Relaxed surfaces of ScTi9N9 (P-1)

Miller indices refer to the conventional cell with roughly a = 5.2 Å, b = 6.0 Å, c = 6.8 Å, alpha = 77.1°, beta = 75.1°, gamma = 73.2°. A slab's termination, or an adsorbate's site, needn't be the most stable one. Unless it was free, the lattice is the bulk crystal's, which may come from another functional.

A (103) slab (36 N, 4 Sc and 36 Ti atoms), relaxed in RPBE:
76
Lattice="6.0793 0 0 -3.0419 15.1687 0 0 0 21.5229" pbc="T T F"
N 0.001 0.004 7.507
N 3.036 0.065 7.475
N -0.005 3.029 7.468
N 3.035 6.028 7.48
N -0.011 6.058 7.474
N 0.041 9.083 7.502
N 3 9.082 7.492
Sc -1.514 10.638 7.464
N 0.037 12.203 7.479
N 2.99 12.195 7.507
Ti 1.429 1.449 7.64
Ti 1.505 13.677 7.633
Ti 4.63 1.405 7.679
Ti 1.445 4.63 7.661
Ti 4.632 4.612 7.659
Ti 1.527 7.602 7.665
Ti 4.531 7.565 7.669
Ti 1.515 10.698 7.684
Ti -1.511 13.693 7.701
N 1.513 1.506 9.622
N 1.543 4.538 9.642
Ti 3.039 9.162 9.605
Ti 0.014 0.02 9.734
Ti 3.035 0.033 9.72
N 4.554 1.52 9.673
Ti -0.031 3.026 9.71
N 4.532 4.55 9.663
Sc 0.001 6.101 9.724
Ti 3.043 6.087 9.726
N 1.551 7.646 9.655
N 4.525 7.643 9.67
Ti -0.01 9.164 9.73
N -1.517 10.646 9.655
N 1.519 10.644 9.686
Ti -0.033 12.116 9.687
Ti 3.084 12.091 9.735
N -1.524 13.661 9.69
Ti 3.049 3.031 9.792
Ti 4.547 4.589 11.731
Sc 1.515 1.518 11.799
Ti 4.553 1.533 11.797
Ti 1.547 4.593 11.812
N 3.041 6.099 11.85
Ti -1.519 7.587 11.802
Ti 1.503 7.599 11.789
N -0.001 9.127 11.833
Ti -1.493 10.672 11.836
Ti 1.47 10.697 11.788
N 3.034 12.144 11.837
Ti -1.515 13.624 11.793
N -0.027 3.082 11.881
N 3.063 3.07 11.86
N 0.004 6.113 11.901
N -0.008 12.142 11.868
Ti 1.515 13.626 11.917
N 0.029 15.145 11.853
N 3.003 15.142 11.868
Ti 2.965 6.214 13.844
Ti -0.015 9.095 13.822
Ti 3.039 12.09 13.839
Ti 6.068 0.017 13.857
Ti 3.065 0.055 13.854
Ti 0.072 2.989 13.862
Ti 2.964 3.008 13.864
Ti 0.087 6.17 13.883
Ti 3.049 9.111 13.89
N 1.527 1.561 14.049
N 4.561 1.591 14.042
N 1.515 7.615 14.016
N 4.559 7.554 14.048
N -1.562 10.585 14.044
N 1.564 10.592 14.016
N -1.566 13.704 14.021
N 1.554 13.706 14.03
N 1.522 4.59 14.055
Sc -0.011 12.15 14.059

A (103) slab with H added as an adsorbate (1 H, 36 N, 4 Sc and 36 Ti atoms), relaxed in RPBE with the first 38 atoms held:
77
Lattice="6.0793 0 0 3.0374 15.1687 0 0 0 21.5229" pbc="T T F"
N 3.036 0.065 6.225
N 6.074 3.029 6.218
N 3.035 6.028 6.23
N 6.069 6.058 6.224
N 3 9.082 6.242
Sc 4.565 10.638 6.214
N 6.116 12.203 6.229
N 0.001 0.004 6.257
N 6.12 9.083 6.252
N 2.99 12.195 6.257
Ti 1.429 1.449 6.39
Ti 4.63 1.405 6.429
Ti 1.445 4.63 6.411
Ti 4.632 4.612 6.409
Ti 1.527 7.602 6.415
Ti 4.531 7.565 6.419
Ti 7.594 10.698 6.434
Ti 7.584 13.677 6.383
Ti 4.568 13.693 6.451
N 1.513 1.506 8.372
N 4.554 1.52 8.423
N 1.543 4.538 8.392
N 4.532 4.55 8.413
N 1.551 7.646 8.405
N 4.525 7.643 8.42
Ti 3.039 9.162 8.355
N 4.562 10.646 8.405
N 7.599 10.644 8.436
Ti 6.046 12.116 8.437
N 4.555 13.661 8.44
Ti 0.014 0.02 8.484
Ti 3.035 0.033 8.47
Ti 3.049 3.031 8.542
Ti 6.049 3.026 8.46
Ti 3.043 6.087 8.476
Sc 6.08 6.101 8.474
Ti 6.069 9.164 8.48
Ti 3.084 12.091 8.485
Ti 4.553 1.53 10.544
Ti 4.544 4.587 10.474
Ti 4.559 7.588 10.547
Ti 7.582 7.6 10.54
Ti 7.55 10.7 10.538
Ti 4.562 13.623 10.544
Sc 1.515 1.521 10.551
N 3.06 3.07 10.608
N 6.054 3.084 10.628
Ti 1.545 4.596 10.558
N 3.039 6.1 10.602
N 6.078 9.127 10.586
Ti 4.588 10.672 10.588
N 3.033 12.143 10.587
N 6.07 12.143 10.619
N 6.107 15.146 10.603
N 9.083 15.143 10.618
N 6.082 6.114 10.652
Ti 7.593 13.628 10.667
Ti 6.064 0.021 12.607
Ti 3.067 0.058 12.603
Ti 2.965 3.007 12.615
Ti 6.144 2.992 12.609
Ti 2.961 6.215 12.595
Ti 6.161 6.175 12.632
Ti 3.05 9.107 12.647
Ti 6.06 9.095 12.573
Ti 3.037 12.089 12.588
H 4.562 4.585 12.68
N 1.525 1.562 12.8
N 4.558 1.583 12.791
N 1.524 4.593 12.804
N 4.557 7.565 12.8
N 7.596 7.621 12.767
N 4.516 10.585 12.795
N 7.641 10.593 12.767
Sc 6.067 12.151 12.809
N 4.511 13.707 12.77
N 7.632 13.706 12.78

A (103) slab with Cl added as an adsorbate (1 Cl, 36 N, 4 Sc and 36 Ti atoms), relaxed in RPBE with the first 38 atoms held:
77
Lattice="6.0793 0 0 3.0374 15.1687 0 0 0 21.5229" pbc="T T F"
N 3.036 0.065 6.225
N 6.074 3.029 6.218
N 3.035 6.028 6.23
N 6.069 6.058 6.224
N 3 9.082 6.242
Sc 4.565 10.638 6.214
N 6.116 12.203 6.229
N 0.001 0.004 6.257
N 6.12 9.083 6.252
N 2.99 12.195 6.257
Ti 1.429 1.449 6.39
Ti 4.63 1.405 6.429
Ti 1.445 4.63 6.411
Ti 4.632 4.612 6.409
Ti 1.527 7.602 6.415
Ti 4.531 7.565 6.419
Ti 7.594 10.698 6.434
Ti 7.584 13.677 6.383
Ti 4.568 13.693 6.451
N 1.513 1.506 8.372
N 4.554 1.52 8.423
N 1.543 4.538 8.392
N 4.532 4.55 8.413
N 1.551 7.646 8.405
N 4.525 7.643 8.42
Ti 3.039 9.162 8.355
N 4.562 10.646 8.405
N 7.599 10.644 8.436
Ti 6.046 12.116 8.437
N 4.555 13.661 8.44
Ti 0.014 0.02 8.484
Ti 3.035 0.033 8.47
Ti 3.049 3.031 8.542
Ti 6.049 3.026 8.46
Ti 3.043 6.087 8.476
Sc 6.08 6.101 8.474
Ti 6.069 9.164 8.48
Ti 3.084 12.091 8.485
Ti 4.548 4.587 10.469
Ti 7.58 7.602 10.531
Ti 7.551 10.7 10.535
Ti 4.563 13.625 10.543
Sc 1.515 1.524 10.551
Ti 4.555 1.539 10.552
N 3.063 3.076 10.618
N 6.053 3.09 10.636
Ti 1.546 4.594 10.577
N 3.039 6.099 10.61
Ti 4.563 7.582 10.557
N 6.079 9.125 10.582
Ti 4.587 10.67 10.586
N 3.034 12.143 10.586
N 6.071 12.143 10.617
N 6.109 15.147 10.602
N 9.082 15.145 10.616
N 6.084 6.11 10.658
Ti 7.595 13.63 10.664
Ti 6.064 0.016 12.602
Ti 3.069 0.052 12.599
Ti 2.974 3.022 12.644
Ti 6.137 3 12.642
Ti 2.971 6.206 12.613
Ti 3.054 9.118 12.64
Ti 6.059 9.096 12.567
Ti 3.038 12.091 12.588
Ti 6.154 6.157 12.659
N 1.528 1.584 12.799
N 4.562 1.559 12.774
N 1.53 4.594 12.773
N 4.558 7.578 12.786
N 7.594 7.598 12.752
N 4.515 10.586 12.794
N 7.641 10.588 12.768
Sc 6.067 12.15 12.807
N 4.514 13.71 12.771
N 7.633 13.706 12.776
Cl 4.598 4.523 14.361

A (103) slab with N added as an adsorbate (37 N, 4 Sc and 36 Ti atoms), relaxed in RPBE with the first 38 atoms held:
77
Lattice="6.0793 0 0 3.0374 15.1687 0 0 0 21.5229" pbc="T T F"
N 3.036 0.065 6.225
N 6.074 3.029 6.218
N 3.035 6.028 6.23
N 6.069 6.058 6.224
N 3 9.082 6.242
Sc 4.565 10.638 6.214
N 6.116 12.203 6.229
N 0.001 0.004 6.257
N 6.12 9.083 6.252
N 2.99 12.195 6.257
Ti 1.429 1.449 6.39
Ti 4.63 1.405 6.429
Ti 1.445 4.63 6.411
Ti 4.632 4.612 6.409
Ti 1.527 7.602 6.415
Ti 4.531 7.565 6.419
Ti 7.594 10.698 6.434
Ti 7.584 13.677 6.383
Ti 4.568 13.693 6.451
N 1.513 1.506 8.372
N 4.554 1.52 8.423
N 1.543 4.538 8.392
N 4.532 4.55 8.413
N 1.551 7.646 8.405
N 4.525 7.643 8.42
Ti 3.039 9.162 8.355
N 4.562 10.646 8.405
N 7.599 10.644 8.436
Ti 6.046 12.116 8.437
N 4.555 13.661 8.44
Ti 0.014 0.02 8.484
Ti 3.035 0.033 8.471
Ti 3.049 3.031 8.542
Ti 6.049 3.026 8.46
Ti 3.043 6.087 8.476
Sc 6.08 6.101 8.474
Ti 6.069 9.164 8.48
Ti 3.084 12.091 8.485
Ti 4.551 1.51 10.538
Ti 1.55 4.595 10.543
Ti 4.538 4.583 10.547
Ti 4.557 7.604 10.542
Ti 7.591 7.611 10.549
Ti 7.551 10.689 10.542
Ti 4.562 13.626 10.545
Sc 1.515 1.52 10.566
N 3.061 3.07 10.596
N 6.051 3.082 10.618
N 3.038 6.1 10.594
N 6.083 6.112 10.645
N 6.077 9.124 10.585
Ti 4.591 10.669 10.591
N 3.034 12.139 10.586
N 6.072 12.14 10.618
N 6.105 15.142 10.605
N 9.085 15.141 10.619
Ti 7.595 13.628 10.674
Ti 6.079 0.016 12.611
Ti 3.052 0.06 12.607
Ti 3.042 3.084 12.592
Ti 6.066 3.056 12.589
Ti 3.037 6.136 12.575
Ti 6.08 6.086 12.611
Ti 3.04 9.092 12.639
Ti 6.076 9.086 12.573
Ti 3.037 12.084 12.588
N 4.556 1.549 12.771
N 1.52 1.559 12.817
N 1.517 4.582 12.76
N 4.557 4.578 12.765
N 4.561 7.592 12.775
N 7.598 7.595 12.772
N 4.518 10.579 12.792
N 7.641 10.58 12.773
Sc 6.068 12.147 12.809
N 4.515 13.709 12.777
N 7.631 13.705 12.782

A (103) slab with CO added as an adsorbate (1 C, 36 N, 1 O, 4 Sc and 36 Ti atoms), relaxed in RPBE with the first 38 atoms held:
78
Lattice="6.0793 0 0 3.0374 15.1687 0 0 0 21.5229" pbc="T T F"
N 3.036 0.065 6.225
N 6.074 3.029 6.218
N 3.035 6.028 6.23
N 6.069 6.058 6.224
N 3 9.082 6.242
Sc 4.565 10.638 6.214
N 6.116 12.203 6.229
N 0.001 0.004 6.257
N 6.12 9.083 6.252
N 2.99 12.195 6.257
Ti 1.429 1.449 6.39
Ti 4.63 1.405 6.429
Ti 1.445 4.63 6.411
Ti 4.632 4.612 6.409
Ti 1.527 7.602 6.415
Ti 4.531 7.565 6.419
Ti 7.594 10.698 6.434
Ti 7.584 13.677 6.383
Ti 4.568 13.693 6.451
N 1.513 1.506 8.372
N 4.554 1.52 8.423
N 1.543 4.538 8.392
N 4.532 4.55 8.413
N 1.551 7.646 8.405
N 4.525 7.643 8.42
Ti 3.039 9.162 8.355
N 4.562 10.646 8.405
N 7.599 10.644 8.436
Ti 6.046 12.116 8.437
N 4.555 13.661 8.44
Ti 0.014 0.02 8.484
Ti 3.035 0.033 8.47
Ti 3.049 3.031 8.542
Ti 6.049 3.026 8.46
Ti 3.043 6.087 8.476
Sc 6.08 6.101 8.474
Ti 6.069 9.164 8.48
Ti 3.084 12.091 8.485
Ti 4.556 1.521 10.535
Ti 1.546 4.596 10.539
Ti 4.568 7.596 10.546
Ti 7.585 7.604 10.547
Ti 7.548 10.689 10.543
Ti 4.556 13.625 10.545
Sc 1.509 1.524 10.564
N 3.065 3.072 10.594
N 6.049 3.077 10.631
Ti 4.576 4.586 10.578
N 3.041 6.103 10.585
N 6.073 9.125 10.588
Ti 4.587 10.675 10.587
N 3.029 12.14 10.582
N 6.068 12.14 10.616
N 6.105 15.142 10.604
N 9.082 15.142 10.621
N 6.083 6.12 10.659
Ti 7.591 13.624 10.669
Ti 3.055 0.046 12.605
Ti 6.069 0.012 12.615
Ti 2.983 3.062 12.581
N 1.562 4.585 12.646
Ti 2.988 6.155 12.562
Ti 3.033 9.105 12.646
Ti 6.06 9.092 12.579
Ti 3.031 12.09 12.585
Ti 6.085 3.038 12.667
Ti 6.098 6.102 12.681
N 1.495 1.54 12.819
N 4.545 1.523 12.775
N 4.549 7.614 12.772
N 7.573 7.617 12.774
N 4.51 10.581 12.791
N 7.633 10.587 12.771
Sc 6.061 12.146 12.808
N 4.509 13.701 12.772
N 7.624 13.701 12.78
C 4.464 4.577 12.936
O 5.391 4.569 13.973

A (103) slab with OH added as an adsorbate (1 H, 36 N, 1 O, 4 Sc and 36 Ti atoms), relaxed in RPBE with the first 38 atoms held:
78
Lattice="6.0793 0 0 3.0374 15.1687 0 0 0 21.5229" pbc="T T F"
N 3.036 0.065 6.225
N 6.074 3.029 6.218
N 3.035 6.028 6.23
N 6.069 6.058 6.224
N 3 9.082 6.242
Sc 4.565 10.638 6.214
N 6.116 12.203 6.229
N 0.001 0.004 6.257
N 6.12 9.083 6.252
N 2.99 12.195 6.257
Ti 1.429 1.449 6.39
Ti 4.63 1.405 6.429
Ti 1.445 4.63 6.411
Ti 4.632 4.612 6.409
Ti 1.527 7.602 6.415
Ti 4.531 7.565 6.419
Ti 7.594 10.698 6.434
Ti 7.584 13.677 6.383
Ti 4.568 13.693 6.451
N 1.513 1.506 8.372
N 4.554 1.52 8.423
N 1.543 4.538 8.392
N 4.532 4.55 8.413
N 1.551 7.646 8.405
N 4.525 7.643 8.42
Ti 3.039 9.162 8.355
N 4.562 10.646 8.405
N 7.599 10.644 8.436
Ti 6.046 12.116 8.437
N 4.555 13.661 8.44
Ti 0.014 0.02 8.484
Ti 3.035 0.033 8.47
Ti 3.049 3.031 8.542
Ti 6.049 3.026 8.46
Ti 3.043 6.087 8.476
Sc 6.08 6.101 8.474
Ti 6.069 9.164 8.48
Ti 3.084 12.091 8.485
Ti 4.524 4.568 10.501
Ti 7.58 7.608 10.533
Ti 7.549 10.697 10.538
Ti 4.566 13.626 10.542
Sc 1.538 1.532 10.558
Ti 4.543 1.547 10.552
N 3.072 3.08 10.631
N 6.055 3.08 10.63
Ti 1.56 4.578 10.562
N 3.035 6.096 10.604
N 6.083 6.117 10.644
Ti 4.552 7.588 10.554
N 6.074 9.128 10.581
Ti 4.588 10.673 10.586
N 3.035 12.144 10.585
N 6.072 12.144 10.617
N 6.114 15.147 10.603
N 9.088 15.145 10.617
Ti 7.597 13.628 10.661
Ti 6.078 0.01 12.598
Ti 3.072 0.054 12.603
Ti 6.158 2.968 12.599
Ti 2.951 6.225 12.592
Ti 6.158 6.176 12.61
Ti 3.046 9.112 12.63
Ti 6.059 9.098 12.572
Ti 3.041 12.087 12.586
N 1.52 1.546 12.802
N 4.586 1.558 12.77
N 1.472 4.606 12.767
N 4.55 7.552 12.797
N 7.584 7.62 12.759
N 4.517 10.586 12.794
N 7.642 10.593 12.762
Sc 6.069 12.149 12.809
N 4.519 13.701 12.771
N 7.638 13.701 12.77
Ti 2.967 3.021 12.889
O 3.28 3.413 14.728
H 3.95 2.909 15.214

A (103) slab with OH added as an adsorbate (1 H, 36 N, 1 O, 4 Sc and 36 Ti atoms), relaxed in RPBE with the first 38 atoms held:
78
Lattice="6.0793 0 0 3.0374 15.1687 0 0 0 21.5229" pbc="T T F"
N 3.036 0.065 6.225
N 6.074 3.029 6.218
N 3.035 6.028 6.23
N 6.069 6.058 6.224
N 3 9.082 6.242
Sc 4.565 10.638 6.214
N 6.116 12.203 6.229
N 0.001 0.004 6.257
N 6.12 9.083 6.252
N 2.99 12.195 6.257
Ti 1.429 1.449 6.39
Ti 4.63 1.405 6.429
Ti 1.445 4.63 6.411
Ti 4.632 4.612 6.409
Ti 1.527 7.602 6.415
Ti 4.531 7.565 6.419
Ti 7.594 10.698 6.434
Ti 7.584 13.677 6.383
Ti 4.568 13.693 6.451
N 1.513 1.506 8.372
N 4.554 1.52 8.423
N 1.543 4.538 8.392
N 4.532 4.55 8.413
N 1.551 7.646 8.405
N 4.525 7.643 8.42
Ti 3.039 9.162 8.355
N 4.562 10.646 8.405
N 7.599 10.644 8.436
Ti 6.046 12.116 8.437
N 4.555 13.661 8.44
Ti 0.014 0.02 8.484
Ti 3.035 0.033 8.47
Ti 3.049 3.031 8.542
Ti 6.049 3.026 8.46
Ti 3.043 6.087 8.476
Sc 6.08 6.101 8.474
Ti 6.069 9.164 8.48
Ti 3.084 12.091 8.485
Ti 4.562 1.539 10.548
Ti 4.568 4.584 10.475
Ti 7.567 7.599 10.535
Ti 7.55 10.696 10.54
Ti 4.561 13.627 10.545
Sc 1.506 1.527 10.553
N 3.064 3.071 10.607
N 6.054 3.093 10.638
Ti 1.547 4.597 10.571
N 3.04 6.104 10.592
Ti 4.572 7.58 10.554
N 6.074 9.125 10.584
Ti 4.584 10.669 10.589
N 3.031 12.145 10.587
N 6.068 12.142 10.62
N 6.107 15.148 10.605
N 9.08 15.146 10.618
N 6.083 6.107 10.662
Ti 7.592 13.63 10.669
Ti 3.065 0.041 12.601
Ti 6.06 0.036 12.608
Ti 2.974 2.984 12.603
Ti 2.961 6.249 12.567
Ti 6.052 9.074 12.573
Ti 3.032 12.109 12.591
Ti 6.129 3.067 12.673
Ti 6.136 6.082 12.697
Ti 3.047 9.138 12.653
N 1.519 1.592 12.803
N 4.553 1.584 12.793
N 1.656 4.598 12.755
N 4.545 7.562 12.799
N 7.573 7.594 12.76
N 4.506 10.585 12.8
N 7.638 10.588 12.775
Sc 6.063 12.144 12.809
N 4.513 13.715 12.776
N 7.628 13.709 12.781
O 5.264 4.545 14.032
H 5.685 4.529 14.912

A (103) slab with O added as an adsorbate (36 N, 1 O, 4 Sc and 36 Ti atoms), relaxed in RPBE with the first 38 atoms held:
77
Lattice="6.0793 0 0 3.0374 15.1687 0 0 0 21.5229" pbc="T T F"
N 3.036 0.065 6.225
N 6.074 3.029 6.218
N 3.035 6.028 6.23
N 6.069 6.058 6.224
N 3 9.082 6.242
Sc 4.565 10.638 6.214
N 6.116 12.203 6.229
N 0.001 0.004 6.257
N 6.12 9.083 6.252
N 2.99 12.195 6.257
Ti 1.429 1.449 6.39
Ti 4.63 1.405 6.429
Ti 1.445 4.63 6.411
Ti 4.632 4.612 6.409
Ti 1.527 7.602 6.415
Ti 4.531 7.565 6.419
Ti 7.594 10.698 6.434
Ti 7.584 13.677 6.383
Ti 4.568 13.693 6.451
N 1.513 1.506 8.372
N 4.554 1.52 8.423
N 1.543 4.538 8.392
N 4.532 4.55 8.413
N 1.551 7.646 8.405
N 4.525 7.643 8.42
Ti 3.039 9.162 8.355
N 4.562 10.646 8.405
N 7.599 10.644 8.436
Ti 6.046 12.116 8.437
N 4.555 13.661 8.44
Ti 0.014 0.02 8.484
Ti 3.035 0.033 8.47
Ti 3.049 3.031 8.542
Ti 6.049 3.026 8.46
Ti 3.043 6.087 8.476
Sc 6.08 6.101 8.474
Ti 6.069 9.164 8.48
Ti 3.084 12.091 8.485
Ti 4.553 1.517 10.542
Ti 4.537 4.577 10.509
Ti 4.556 7.602 10.549
Ti 7.586 7.613 10.543
Ti 7.55 10.692 10.542
Ti 4.562 13.624 10.542
Sc 1.516 1.515 10.553
N 3.062 3.066 10.599
N 6.051 3.081 10.623
Ti 1.55 4.593 10.554
N 3.042 6.099 10.595
N 6.08 6.113 10.648
N 6.076 9.129 10.581
Ti 4.589 10.672 10.588
N 3.034 12.141 10.586
N 6.072 12.142 10.616
N 6.108 15.14 10.601
N 9.083 15.138 10.614
Ti 7.595 13.625 10.672
Ti 6.074 0.015 12.607
Ti 3.057 0.056 12.602
Ti 2.989 3.032 12.588
Ti 6.129 3.004 12.587
Ti 2.987 6.204 12.571
Ti 6.144 6.153 12.611
Ti 3.039 9.103 12.631
Ti 6.075 9.096 12.572
Ti 3.038 12.086 12.589
N 1.524 1.569 12.812
N 4.56 1.565 12.785
N 1.52 4.589 12.79
O 4.56 4.578 12.778
N 4.563 7.58 12.79
N 7.595 7.606 12.787
N 4.519 10.586 12.791
N 7.642 10.594 12.774
Sc 6.067 12.15 12.81
N 4.514 13.707 12.778
N 7.632 13.707 12.78

A (103) slab with S added as an adsorbate (36 N, 1 S, 4 Sc and 36 Ti atoms), relaxed in RPBE with the first 38 atoms held:
77
Lattice="6.0793 0 0 3.0374 15.1687 0 0 0 21.5229" pbc="T T F"
N 3.036 0.065 6.225
N 6.074 3.029 6.218
N 3.035 6.028 6.23
N 6.069 6.058 6.224
N 3 9.082 6.242
Sc 4.565 10.638 6.214
N 6.116 12.203 6.229
N 0.001 0.004 6.257
N 6.12 9.083 6.252
N 2.99 12.195 6.257
Ti 1.429 1.449 6.39
Ti 4.63 1.405 6.429
Ti 1.445 4.63 6.411
Ti 4.632 4.612 6.409
Ti 1.527 7.602 6.415
Ti 4.531 7.565 6.419
Ti 7.594 10.698 6.434
Ti 7.584 13.677 6.383
Ti 4.568 13.693 6.451
N 1.513 1.506 8.372
N 4.554 1.52 8.423
N 1.543 4.538 8.392
N 4.532 4.55 8.413
N 1.551 7.646 8.405
N 4.525 7.643 8.42
Ti 3.039 9.162 8.355
N 4.562 10.646 8.405
N 7.599 10.644 8.436
Ti 6.046 12.116 8.437
N 4.555 13.661 8.44
Ti 0.014 0.02 8.484
Ti 3.035 0.033 8.47
Ti 3.049 3.031 8.542
Ti 6.049 3.026 8.46
Ti 3.043 6.087 8.476
Sc 6.08 6.101 8.474
Ti 6.069 9.164 8.48
Ti 3.084 12.091 8.485
Ti 4.547 4.588 10.449
Ti 4.553 1.528 10.547
Ti 7.551 10.698 10.536
Ti 4.564 13.627 10.541
Sc 1.513 1.53 10.56
N 3.066 3.076 10.618
N 6.047 3.09 10.64
Ti 1.547 4.596 10.572
N 3.046 6.096 10.615
Ti 4.565 7.581 10.552
Ti 7.582 7.589 10.551
N 6.078 9.125 10.583
Ti 4.59 10.677 10.583
N 3.035 12.143 10.584
N 6.073 12.143 10.615
N 6.107 15.146 10.602
N 9.083 15.143 10.616
N 6.08 6.105 10.661
Ti 7.594 13.626 10.662
Ti 6.068 0.012 12.606
Ti 3.062 0.05 12.602
Ti 2.973 3.019 12.646
Ti 6.128 2.997 12.645
Ti 2.983 6.197 12.63
Ti 3.051 9.111 12.639
Ti 6.071 9.099 12.568
Ti 3.04 12.091 12.585
N 1.523 4.589 12.73
Ti 6.155 6.163 12.666
N 4.56 1.524 12.755
N 1.525 1.563 12.825
N 4.564 7.624 12.756
N 7.602 7.614 12.79
N 4.519 10.588 12.786
N 7.644 10.598 12.765
Sc 6.069 12.15 12.809
N 4.513 13.7 12.772
N 7.633 13.702 12.772
S 4.557 4.582 13.927
